Relaxed structures from a DFT study of Ga on Nb's site in Nb (Im-3m)

They can include metastable forms and reference structures, such as a clean host or a free molecule. Learned potentials proposed many of the starting structures, and made any amorphous part.

A periodic cell (GaNb215), relaxed in r2SCAN:
216
Lattice="-9.9131 9.9131 9.9131 9.9131 -9.9131 9.9131 9.9131 9.9131 -9.9131" pbc="T T T"
Nb 8.254 8.254 -8.254
Nb 6.595 6.595 -6.595
Nb 9.913 6.611 -6.611
Nb 6.611 9.913 -6.611
Nb 4.957 4.957 -4.957
Nb 8.262 4.958 -4.958
Nb 11.564 4.958 -4.958
Nb 4.958 8.262 -4.958
Nb 8.266 8.266 -4.975
Nb 4.958 11.564 -4.958
Nb 3.318 3.318 -3.318
Nb 6.609 3.302 -3.302
Nb 9.913 3.303 -3.303
Nb 13.218 3.302 -3.302
Nb 3.302 6.609 -3.302
Nb 6.611 6.611 -3.304
Nb 9.913 6.61 -3.308
Nb 3.303 9.913 -3.303
Nb 6.61 9.913 -3.308
Nb 3.302 13.218 -3.302
Nb 1.659 1.659 -1.659
Nb 8.256 1.653 -1.653
Nb 11.57 1.653 -1.653
Nb 4.955 4.955 -1.651
Nb 8.261 4.957 -1.652
Nb 11.565 4.957 -1.652
Nb 1.653 8.256 -1.653
Nb 4.957 8.261 -1.652
Nb 8.26 8.26 -1.657
Nb 1.653 11.57 -1.653
Nb 4.957 11.565 -1.652
Nb 4.938 1.647 -1.647
Nb 14.888 1.647 -1.647
Nb 1.647 4.938 -1.647
Nb 1.647 14.888 -1.647
Ga 0 0 0
Nb 3.271 0 0
Nb 6.615 0 0
Nb 9.913 0 0
Nb 13.211 0 0
Nb 16.556 0 0
Nb 0 3.271 0
Nb 3.302 3.302 0
Nb 6.605 3.303 0
Nb 9.913 3.304 0
Nb 13.221 3.303 0
Nb 0 6.615 0
Nb 3.303 6.605 0
Nb 6.611 6.611 0
Nb 9.913 6.609 0
Nb 0 9.913 0
Nb 3.304 9.913 0
Nb 6.609 9.913 0
Nb 0 13.211 0
Nb 3.303 13.221 0
Nb 0 16.556 0
Nb 4.938 -1.647 1.647
Nb 14.888 -1.647 1.647
Nb 4.938 1.647 1.647
Nb 14.888 1.647 1.647
Nb -1.647 4.938 1.647
Nb 1.647 4.938 1.647
Nb -1.647 14.888 1.647
Nb 1.647 14.888 1.647
Nb 1.659 -1.659 1.659
Nb 8.256 -1.653 1.653
Nb 11.57 -1.653 1.653
Nb -1.659 1.659 1.659
Nb 1.659 1.659 1.659
Nb 8.256 1.653 1.653
Nb 11.57 1.653 1.653
Nb 4.955 4.955 1.651
Nb 8.261 4.957 1.652
Nb 11.565 4.957 1.652
Nb -1.653 8.256 1.653
Nb 1.653 8.256 1.653
Nb 4.957 8.261 1.652
Nb 8.26 8.26 1.657
Nb -1.653 11.57 1.653
Nb 1.653 11.57 1.653
Nb 4.957 11.565 1.652
Nb 3.318 -3.318 3.318
Nb 6.609 -3.302 3.302
Nb 9.913 -3.303 3.303
Nb 13.218 -3.302 3.302
Nb 0 0 3.271
Nb 3.302 0 3.302
Nb 6.605 0 3.303
Nb 9.913 0 3.304
Nb 13.221 0 3.303
Nb -3.318 3.318 3.318
Nb 0 3.302 3.302
Nb 3.318 3.318 3.318
Nb 6.609 3.302 3.302
Nb 9.913 3.303 3.303
Nb 13.218 3.302 3.302
Nb -3.302 6.609 3.302
Nb 0 6.605 3.303
Nb 3.302 6.609 3.302
Nb 6.611 6.611 3.304
Nb 9.913 6.61 3.308
Nb -3.303 9.913 3.303
Nb 0 9.913 3.304
Nb 3.303 9.913 3.303
Nb 6.61 9.913 3.308
Nb -3.302 13.218 3.302
Nb 0 13.221 3.303
Nb 3.302 13.218 3.302
Nb 1.647 -1.647 4.938
Nb -1.647 1.647 4.938
Nb 1.647 1.647 4.938
Nb 4.957 -4.957 4.957
Nb 8.262 -4.958 4.958
Nb 11.564 -4.958 4.958
Nb 4.955 -1.651 4.955
Nb 8.261 -1.652 4.957
Nb 11.565 -1.652 4.957
Nb 4.955 1.651 4.955
Nb 8.261 1.652 4.957
Nb 11.565 1.652 4.957
Nb -4.957 4.957 4.957
Nb -1.651 4.955 4.955
Nb 1.651 4.955 4.955
Nb 4.957 4.957 4.957
Nb 8.262 4.958 4.958
Nb 11.564 4.958 4.958
Nb -4.958 8.262 4.958
Nb -1.652 8.261 4.957
Nb 1.652 8.261 4.957
Nb 4.958 8.262 4.958
Nb 8.266 8.266 4.975
Nb -4.958 11.564 4.958
Nb -1.652 11.565 4.957
Nb 1.652 11.565 4.957
Nb 4.958 11.564 4.958
Nb 6.595 -6.595 6.595
Nb 9.913 -6.611 6.611
Nb 3.302 -3.302 6.609
Nb 6.611 -3.304 6.611
Nb 9.913 -3.308 6.61
Nb 0 0 6.615
Nb 3.303 0 6.605
Nb 6.611 0 6.611
Nb 9.913 0 6.609
Nb -3.302 3.302 6.609
Nb 0 3.303 6.605
Nb 3.302 3.302 6.609
Nb 6.611 3.304 6.611
Nb 9.913 3.308 6.61
Nb -6.595 6.595 6.595
Nb -3.304 6.611 6.611
Nb 0 6.611 6.611
Nb 3.304 6.611 6.611
Nb 6.595 6.595 6.595
Nb 9.913 6.611 6.611
Nb -6.611 9.913 6.611
Nb -3.308 9.913 6.61
Nb 0 9.913 6.609
Nb 3.308 9.913 6.61
Nb 6.611 9.913 6.611
Nb 8.254 -8.254 8.254
Nb 4.958 -4.958 8.262
Nb 8.266 -4.975 8.266
Nb 1.653 -1.653 8.256
Nb 4.957 -1.652 8.261
Nb 8.26 -1.657 8.26
Nb -1.653 1.653 8.256
Nb 1.653 1.653 8.256
Nb 4.957 1.652 8.261
Nb 8.26 1.657 8.26
Nb -4.958 4.958 8.262
Nb -1.652 4.957 8.261
Nb 1.652 4.957 8.261
Nb 4.958 4.958 8.262
Nb 8.266 4.975 8.266
Nb -8.254 8.254 8.254
Nb -4.975 8.266 8.266
Nb -1.657 8.26 8.26
Nb 1.657 8.26 8.26
Nb 4.975 8.266 8.266
Nb 8.254 8.254 8.254
Nb 6.611 -6.611 9.913
Nb 3.303 -3.303 9.913
Nb 6.61 -3.308 9.913
Nb 0 0 9.913
Nb 3.304 0 9.913
Nb 6.609 0 9.913
Nb -3.303 3.303 9.913
Nb 0 3.304 9.913
Nb 3.303 3.303 9.913
Nb 6.61 3.308 9.913
Nb -6.611 6.611 9.913
Nb -3.308 6.61 9.913
Nb 0 6.609 9.913
Nb 3.308 6.61 9.913
Nb 6.611 6.611 9.913
Nb 4.958 -4.958 11.564
Nb 1.653 -1.653 11.57
Nb 4.957 -1.652 11.565
Nb -1.653 1.653 11.57
Nb 1.653 1.653 11.57
Nb 4.957 1.652 11.565
Nb -4.958 4.958 11.564
Nb -1.652 4.957 11.565
Nb 1.652 4.957 11.565
Nb 4.958 4.958 11.564
Nb 3.302 -3.302 13.218
Nb 0 0 13.211
Nb 3.303 0 13.221
Nb -3.302 3.302 13.218
Nb 0 3.303 13.221
Nb 3.302 3.302 13.218
Nb 1.647 -1.647 14.888
Nb -1.647 1.647 14.888
Nb 1.647 1.647 14.888
Nb 0 0 16.556
